Relaxed structures from a DFT study of one Ir atom on free-standing graphene with a four-atom hole (one C and its three neighbours) whose 6 rim atoms each carry one H

They can include metastable forms and reference structures, such as a clean host or a free molecule. Learned potentials proposed many of the starting structures, and made any amorphous part.

A slab (C68H6Ir, net moment 3 μB), relaxed in r2SCAN+rVV10:
75
Lattice="14.7285 0 0 -7.3642 12.7552 0 0 0 14" pbc="T T F"
H -6.281 11.092 5.61
H -5.384 12.646 5.611
C 2.489 0.08 6.558
H 0.407 1.687 6.595
C 8.538 10.556 6.557
H 6.104 11.556 6.593
C -4.906 9.872 6.8
C -3.672 10.622 6.839
C -3.64 12.065 6.799
C 2.491 1.507 6.894
C 1.301 2.203 6.913
C 7.302 9.841 6.893
C 6.105 10.523 6.912
C 4.918 0.004 7.088
C 9.818 8.492 7.09
C -2.453 9.918 7.11
C 4.915 1.431 7.206
C 3.702 2.158 7.199
C -3.684 7.791 7.244
C 8.581 7.78 7.207
C -2.459 8.503 7.245
C 7.344 8.468 7.198
C -1.23 10.63 7.244
C -1.227 12.047 7.243
C 1.224 3.551 7.321
C 4.899 9.916 7.321
C 7.356 0.003 7.383
C 7.353 1.422 7.413
C 6.126 2.131 7.362
C 6.125 3.55 7.442
C 3.681 3.558 7.382
C 2.451 4.261 7.434
C 7.351 5.673 7.442
C 9.807 5.674 7.414
C 8.58 6.381 7.362
C 11.038 6.38 7.383
C -1.233 7.792 7.398
C 6.121 7.785 7.382
C -0.006 8.505 7.433
C 4.898 8.499 7.433
C -0.002 9.924 7.398
C 8.566 2.135 7.511
C 8.573 3.552 7.5
C -0.008 4.238 7.548
C 4.904 4.261 7.464
C 7.349 4.258 7.471
C 9.796 4.266 7.511
C -2.467 5.669 7.484
C -0.009 5.655 7.535
C 2.447 5.673 7.536
C 4.899 5.673 7.517
C -1.237 6.378 7.493
C 1.22 6.376 7.519
C 6.124 6.375 7.464
C 1.221 7.796 7.501
C 3.673 7.796 7.536
C 2.45 8.508 7.519
C 2.461 9.933 7.535
C 1.221 10.635 7.492
C 3.689 10.64 7.547
C 1.219 12.054 7.484
C 9.799 0.014 7.611
C 9.789 1.429 7.62
C 11.019 3.56 7.621
C 12.25 4.259 7.611
C 3.673 6.381 7.552
C 10.995 2.153 7.729
C -1.253 3.533 7.751
C 3.677 12.071 7.75
C 12.198 1.459 8.016
C 12.171 0.055 8.098
C 13.4 2.184 8.098
Ir -5.733 11.811 8.055
H -0.439 1.644 8.39
H 5.72 12.31 8.389

A slab (C68H6Ir, net moment 1 μB), relaxed in r2SCAN+rVV10:
75
Lattice="14.7285 0 0 -7.3642 12.7552 0 0 0 14" pbc="T T F"
H -6.193 11.29 5.377
H 6.107 11.513 5.92
C 8.565 10.382 5.955
C 7.328 9.782 6.264
C 6.105 10.483 6.252
C -4.944 9.856 6.405
H 0.376 1.711 6.515
H -5.841 12.383 6.473
C -3.712 10.619 6.581
C 7.342 8.435 6.695
C 9.797 8.469 6.734
C 4.913 9.905 6.713
C -3.704 12.029 6.736
C 2.433 0.044 6.844
C 2.495 1.474 6.837
C 8.573 7.756 6.805
C -2.482 9.913 6.754
C -2.479 12.739 6.828
C 4.909 1.419 6.902
C 3.722 2.165 6.923
C -3.703 7.782 6.913
C 6.115 7.767 6.883
C -2.475 8.493 6.883
C 4.895 8.486 6.89
C -1.251 10.623 6.855
C -1.247 12.038 6.85
C -0.016 12.75 6.932
C 7.349 1.41 6.986
C 1.234 2.116 7.047
C 6.126 2.121 6.974
C 6.119 3.537 7.034
C 3.679 3.559 7.047
C 7.344 5.655 7.03
C 6.116 6.363 7.02
C 8.571 6.356 6.985
C -1.249 7.79 7.039
C 3.67 7.792 7.036
C -0.017 8.502 7.027
C 2.442 8.504 7.023
C -0.013 9.918 6.958
C 2.46 9.928 6.991
C 1.216 10.627 6.99
C 3.694 10.636 6.962
C 1.213 12.047 6.987
C 9.797 0.001 7.112
C 8.563 2.121 7.081
C 8.566 3.538 7.1
C 7.343 4.243 7.061
C 4.898 4.256 7.067
C 4.893 5.67 7.089
C 9.796 5.66 7.075
C 3.667 6.379 7.115
C 11.024 6.373 7.069
C 1.213 7.798 7.086
C 9.784 1.415 7.172
C 2.43 4.257 7.172
C 9.787 4.252 7.154
C -2.481 5.668 7.2
C 2.436 5.672 7.185
C -1.251 6.379 7.197
C 1.207 6.376 7.193
C 3.68 12.057 7.206
C 10.983 2.141 7.34
C 1.206 3.555 7.26
C 11.007 3.55 7.288
C 12.235 4.257 7.344
C -0.021 5.665 7.29
C -0.018 4.244 7.415
C 12.172 0.032 7.598
C 12.174 1.439 7.638
C -1.281 3.538 7.563
C 13.348 2.179 7.866
H 5.727 12.274 7.853
H -0.521 1.627 8.243
Ir 1.782 0.889 8.623

A slab (C68H6Ir, net moment 3 μB), relaxed in r2SCAN+rVV10:
75
Lattice="14.7285 0 0 -7.3642 12.7552 0 0 0 14" pbc="T T F"
H 8.648 10.345 5.259
H 0.754 0.096 5.455
C 8.571 10.398 6.356
H 6.083 11.49 6.462
C 7.325 9.756 6.85
C -4.878 9.866 6.948
C 6.15 10.488 6.925
Ir -6.651 12.234 6.864
H 0.421 1.731 6.972
C 2.502 0.112 7.062
C -3.698 10.629 7.118
C -3.688 12.089 7.142
C -4.882 8.486 7.24
C 2.534 1.513 7.275
C 1.332 2.229 7.305
C 8.611 7.759 7.34
C 7.367 8.431 7.29
C 4.914 0.022 7.363
C -2.461 9.934 7.36
C 4.935 9.922 7.417
C 4.939 1.439 7.508
C 3.74 2.179 7.521
C -3.663 7.797 7.465
C 6.147 7.78 7.546
C -2.446 8.518 7.479
C -1.226 10.645 7.466
C -1.222 12.065 7.457
C 7.371 0.014 7.577
C 7.379 1.432 7.638
C 6.159 2.141 7.631
C -3.667 6.385 7.628
C 8.611 6.377 7.564
C -1.214 7.81 7.636
C 0.011 8.521 7.65
C 4.928 8.51 7.58
C 0.008 9.94 7.592
C 1.242 10.649 7.65
C 1.239 12.064 7.644
C 8.597 2.143 7.727
C 1.252 3.567 7.676
C 3.713 3.579 7.693
C 6.156 3.557 7.712
C 8.603 3.555 7.738
C 4.936 4.277 7.749
C 7.38 4.263 7.721
C 7.379 5.675 7.671
C 9.839 5.674 7.65
C 6.153 6.378 7.691
C 1.242 7.812 7.72
C 3.7 7.813 7.728
C 2.476 8.522 7.699
C 2.488 9.945 7.674
C 3.722 10.65 7.651
C 9.826 0.02 7.762
C 9.821 1.435 7.809
C 2.485 4.281 7.76
C 9.828 4.27 7.757
C -2.443 5.682 7.753
C 0.012 5.677 7.82
C 2.476 5.693 7.818
C 4.928 5.684 7.777
C -1.215 6.396 7.755
C 1.243 6.397 7.784
C 3.702 6.398 7.798
C 11.025 2.157 7.944
C 11.047 3.567 7.873
C -2.453 4.274 7.891
C 0.01 4.26 7.876
C 3.706 12.078 7.864
C -1.229 3.553 8.061
C 12.204 0.053 8.23
C 12.226 1.458 8.226
C 13.413 2.195 8.391
H 5.751 12.289 8.497
H -0.44 1.666 8.741

A slab (C68H6Ir, net moment 3 μB), relaxed in r2SCAN+rVV10:
75
Lattice="14.7285 0 0 -7.3642 12.7552 0 0 0 14" pbc="T T F"
H -6.026 11.41 5.449
H 6.165 11.446 5.454
C 6.139 10.473 5.917
C 7.351 9.861 6.2
C -6.14 10.654 6.23
C 4.909 9.901 6.294
C 3.693 10.649 6.472
H -0.408 1.609 6.585
C 6.133 7.803 6.645
C 4.906 8.506 6.566
C 7.361 8.5 6.576
C 2.471 9.948 6.623
C 3.693 12.086 6.604
C 9.814 0.035 6.663
C 3.68 7.811 6.729
C 8.594 7.819 6.741
C 2.458 8.523 6.717
C -4.903 9.959 6.659
C 1.236 10.658 6.708
C 1.23 12.077 6.691
C 7.368 0.033 6.774
C 12.221 0.082 6.754
C 7.363 1.451 6.823
C 9.803 1.454 6.762
C 12.226 1.478 6.775
C 8.581 2.163 6.816
C 11.006 2.183 6.806
C 13.432 2.183 6.783
C 6.136 6.396 6.804
C 8.592 6.414 6.844
C -4.908 8.54 6.771
C 0.009 9.949 6.8
C -1.219 10.661 6.843
C -1.218 12.08 6.836
C 6.144 2.16 6.915
C 6.143 3.577 6.926
C 8.589 3.579 6.865
C 11.033 3.59 6.886
C 7.365 4.286 6.885
C 9.81 4.296 6.889
C 4.912 5.692 6.884
C 7.364 5.7 6.851
C 9.817 5.708 6.905
C -3.685 6.414 6.935
C 3.684 6.4 6.871
C -3.685 7.832 6.886
C -1.221 7.82 6.904
C 1.234 7.817 6.85
C -2.453 8.536 6.875
C 0.004 8.53 6.851
C -2.451 9.955 6.862
C -3.684 10.673 6.856
H 5.806 12.367 6.94
C 4.929 0.037 6.966
C 4.929 1.453 7.015
C -1.23 3.56 6.986
C -2.462 4.288 6.971
C 4.918 4.282 6.97
C -2.456 5.702 6.984
C 0.006 5.68 7.046
C 2.463 5.694 6.986
C -1.223 6.402 6.974
C 1.234 6.402 6.979
C 3.699 3.572 7.104
C 2.474 4.282 7.134
C -3.659 12.094 7.084
C 3.715 2.156 7.177
C 0.01 4.266 7.153
C 1.26 3.569 7.342
C 2.538 0.014 7.544
C 2.517 1.458 7.502
C 1.361 2.217 7.71
Ir -6.172 11.526 8.047
H 0.516 1.709 8.141
H 7.471 12.544 8.551

A slab (C68H6Ir, net moment 3 μB), relaxed in r2SCAN+rVV10:
75
Lattice="14.7285 0 0 -7.3642 12.7552 0 0 0 14" pbc="T T F"
H -6.161 11.473 5.604
H 6.175 11.578 5.939
Ir 13.272 1.036 5.96
C 8.597 10.474 6.011
C 7.366 9.822 6.208
C 6.14 10.508 6.185
C -4.915 9.896 6.391
C 7.371 8.452 6.555
C 9.825 8.485 6.624
C 4.938 9.917 6.565
C -3.689 10.631 6.582
C 6.142 7.78 6.705
C 8.602 7.772 6.666
C 4.92 8.497 6.707
C -2.461 9.927 6.683
C -1.223 10.632 6.744
C 4.93 0.009 6.767
C 7.374 0.005 6.825
C 6.145 6.373 6.836
C 8.6 6.371 6.839
C -3.679 7.793 6.785
C 3.692 7.799 6.827
C -2.45 8.504 6.758
C 0.004 8.507 6.83
C 2.464 8.509 6.809
C 0.003 9.924 6.789
C 2.473 9.934 6.787
C 1.239 10.636 6.813
C 3.704 10.654 6.783
C -3.68 12.059 6.754
C -1.215 12.053 6.751
C 4.944 1.425 6.856
C 7.372 1.421 6.886
H 0.458 1.529 6.901
C 6.161 2.133 6.879
C 3.744 2.155 6.93
C 6.15 3.552 6.911
C 4.93 4.267 6.923
C 7.371 4.258 6.93
C 4.921 5.676 6.902
C 7.37 5.669 6.872
C -3.681 6.386 6.941
C 3.691 6.386 6.911
C -1.225 7.799 6.859
C 1.235 7.797 6.866
C 1.238 12.051 6.859
C 2.533 0.05 6.98
C 2.536 1.448 6.991
C 1.336 2.15 7.043
C 8.586 2.134 7.001
C 3.708 3.562 6.96
C 8.591 3.551 7.007
C 2.475 4.263 7.034
C 2.466 5.678 6.986
C 9.82 5.679 6.958
C -1.225 6.38 6.999
C 1.233 6.379 6.965
C 3.684 12.046 7.034
C 2.46 12.754 7.013
C 9.794 1.429 7.124
C 1.252 3.533 7.109
C 9.81 4.268 7.075
C -2.454 5.679 7.061
C 0.001 5.664 7.056
C 11.017 3.571 7.247
C -0.008 4.246 7.201
H -5.773 12.326 7.189
C 10.968 2.167 7.315
C -2.462 4.274 7.25
C 12.256 0.02 7.423
C -1.243 3.574 7.384
C 12.161 1.458 7.584
C 13.42 2.147 7.692
H 5.599 12.216 8.035
H -0.574 1.765 8.396

A slab (C68H6Ir, net moment 3 μB), relaxed in r2SCAN+rVV10:
75
Lattice="14.7285 0 0 -7.3642 12.7552 0 0 0 14" pbc="T T F"
H -6.169 11.434 4.885
H 6.124 11.544 5.227
C 8.58 10.452 5.331
C 6.12 10.507 5.536
H 0.551 1.777 5.58
C 7.345 9.813 5.553
C -4.93 9.879 5.725
C 7.352 8.442 5.911
C -3.701 10.618 5.923
C 8.582 7.759 6.011
C 9.809 8.472 5.967
C -2.475 9.918 6.042
C 4.921 9.912 5.952
C -3.693 7.782 6.13
C 6.123 7.767 6.074
C -2.466 8.495 6.119
C 4.903 8.488 6.094
C -1.236 10.627 6.125
C -3.687 12.039 6.105
C -1.228 12.04 6.132
C -2.456 12.748 6.148
C 4.911 1.409 6.236
C 7.358 1.413 6.246
C 7.35 5.654 6.221
C 6.121 6.359 6.201
C 8.579 6.355 6.175
C -1.239 7.794 6.245
C 3.678 7.793 6.231
C -0.006 8.504 6.237
C 2.452 8.507 6.226
C -0.003 9.922 6.192
C 2.47 9.931 6.214
C 1.227 10.632 6.225
C 3.701 10.64 6.199
C 1.225 12.048 6.235
C -0.002 12.752 6.195
C 2.509 0.036 6.303
C 2.494 1.409 6.345
C 3.698 2.131 6.298
C 6.134 2.12 6.253
C 8.575 2.124 6.325
C 3.675 3.545 6.333
C 6.124 3.533 6.279
C 8.574 3.538 6.328
C 4.893 4.245 6.301
C 7.349 4.241 6.277
C 4.895 5.663 6.282
C 9.805 5.66 6.275
C 3.672 6.377 6.307
C 11.034 6.37 6.269
C 1.221 7.801 6.28
C 9.81 0.005 6.358
C 9.8 1.418 6.422
C 1.2 2.1 6.419
C 2.433 4.256 6.414
C 9.799 4.252 6.373
C -2.47 5.668 6.397
C 2.442 5.674 6.386
C -1.241 6.382 6.383
C 1.215 6.38 6.378
C 3.686 12.06 6.45
H -5.797 12.283 6.444
C 1.209 3.567 6.505
C 11.017 3.553 6.523
C -0.013 5.674 6.469
C 11.002 2.143 6.594
C -0.013 4.257 6.619
C 12.248 4.258 6.562
C -1.266 3.552 6.794
C 12.174 0.037 6.855
C 12.192 1.438 6.907
H 5.711 12.256 7.135
C 13.383 2.193 7.195
Ir 0.162 1.293 7.931
H 0.409 2.253 9.115

A slab (C68H6Ir, net moment 3 μB), relaxed in r2SCAN+rVV10:
75
Lattice="14.7285 0 0 -7.3642 12.7552 0 0 0 14" pbc="T T F"
H 6.146 11.522 5.24
H -6.149 11.58 5.508
C 6.125 10.504 5.601
C 7.357 9.847 5.778
C 8.584 10.531 5.778
C 4.904 9.901 5.935
C 6.119 7.773 6.138
C 4.892 8.484 6.116
C 7.351 8.459 6.066
C 3.673 10.623 6.117
C 9.782 0.002 6.237
C 7.345 1.416 6.24
C 8.578 7.777 6.206
C -4.945 9.916 6.151
C 2.446 9.917 6.183
C 1.206 10.623 6.223
C 1.199 12.043 6.188
C -0.025 12.753 6.217
C 9.776 1.416 6.306
C 6.132 2.131 6.334
C 8.56 2.127 6.262
C 8.573 3.543 6.302
C 7.35 4.25 6.299
C 7.351 5.663 6.281
C 6.12 6.367 6.261
C 8.577 6.365 6.289
C 3.668 7.789 6.259
C 2.436 8.495 6.254
C 9.801 8.491 6.254
C -2.49 9.928 6.345
C -0.019 9.916 6.293
C -1.251 10.63 6.318
C -1.25 12.043 6.291
C 3.654 12.047 6.311
C 4.897 0.004 6.443
C 6.127 3.543 6.354
C 9.798 4.255 6.379
C 4.899 5.674 6.372
C 9.802 5.664 6.377
C 3.671 6.378 6.392
C 11.034 6.367 6.438
C -3.699 7.787 6.374
C -1.245 7.782 6.425
C 1.211 7.789 6.378
C -2.476 8.498 6.369
C -0.017 8.495 6.365
C -3.718 10.644 6.367
C 4.92 1.424 6.481
C 10.976 2.14 6.473
C 11.017 3.548 6.495
C 4.904 4.26 6.463
C -1.238 6.363 6.549
C 1.214 6.37 6.539
C 12.256 4.235 6.642
C -2.47 5.655 6.555
C 2.447 5.675 6.556
C -3.694 12.059 6.602
C 12.139 0.03 6.671
C 12.158 1.428 6.708
C 3.747 2.156 6.739
C 3.707 3.57 6.688
C -0.005 5.647 6.655
C 2.46 4.276 6.785
C 13.386 2.1 6.928
C -1.256 3.506 6.861
C 0.012 4.229 6.895
H 5.666 12.245 6.994
C 2.572 0.073 7.093
Ir 0.102 0.868 7.135
C 1.262 3.589 7.072
C 2.619 1.456 7.174
H -5.63 12.269 7.553
C 1.437 2.214 7.663
H 14.253 0.591 8.533
H 1.434 2.303 8.76

A slab (C68H6Ir, net moment 3 μB), relaxed in r2SCAN+rVV10:
75
Lattice="14.7285 0 0 -7.3642 12.7552 0 0 0 14" pbc="T T F"
H -6.099 11.365 5.432
H 6.136 11.601 6.145
C 8.587 10.628 6.238
C 7.339 9.869 6.371
C 6.13 10.547 6.381
C 7.372 8.481 6.615
C -4.881 9.921 6.553
C 8.61 7.789 6.67
C -4.888 8.505 6.678
C 4.928 9.92 6.741
C -3.653 10.632 6.703
C 4.964 0.01 6.781
C 7.399 0.006 6.803
C 7.391 1.425 6.813
C 6.169 2.135 6.83
C 7.379 4.261 6.831
C 7.378 5.674 6.801
C 6.15 6.374 6.823
C 8.609 6.385 6.771
C -3.664 7.799 6.809
C 6.146 7.788 6.751
C -2.43 8.502 6.831
C 4.923 8.498 6.818
C -2.422 9.917 6.77
C -1.194 10.629 6.807
C -1.183 12.049 6.76
C -3.618 12.06 6.846
C 4.956 1.425 6.866
C 8.604 2.14 6.885
C 6.158 3.552 6.851
C 8.605 3.554 6.874
C 4.931 4.255 6.912
C 9.824 4.268 6.939
C 4.927 5.668 6.914
C 9.834 5.679 6.863
C -3.667 6.383 6.897
C -1.203 7.788 6.948
C 3.7 7.79 6.943
C 0.031 9.92 6.891
C 1.256 10.634 6.928
C 1.258 12.052 6.891
C 9.832 0.014 7.029
C 9.82 1.432 7.031
H 0.436 1.528 7.017
C 3.736 2.128 6.983
C 3.707 3.543 6.994
C -2.444 5.674 7.043
C 3.699 6.374 6.985
C 1.25 7.787 6.996
C 0.023 8.5 6.95
C 2.478 8.502 6.957
C 2.492 9.931 6.958
C 3.715 10.645 6.98
C 2.519 1.416 7.106
C 1.324 2.121 7.115
C 11.036 3.566 7.124
C 2.478 4.244 7.103
C 2.475 5.662 7.076
C -1.211 6.374 7.068
C 1.245 6.367 7.077
C 11.01 2.158 7.223
C 1.25 3.516 7.192
C -2.463 4.269 7.205
C 0.012 5.646 7.161
C 3.699 12.071 7.215
C -4.785 12.747 7.246
C 0.004 4.233 7.315
C -1.259 3.554 7.495
C 12.176 1.466 7.637
C 12.162 0.058 7.665
C 13.333 2.22 7.911
Ir -6 11.535 8.026
H 5.692 12.308 8.004
H -0.587 1.719 8.417
H -7.047 12.567 8.568
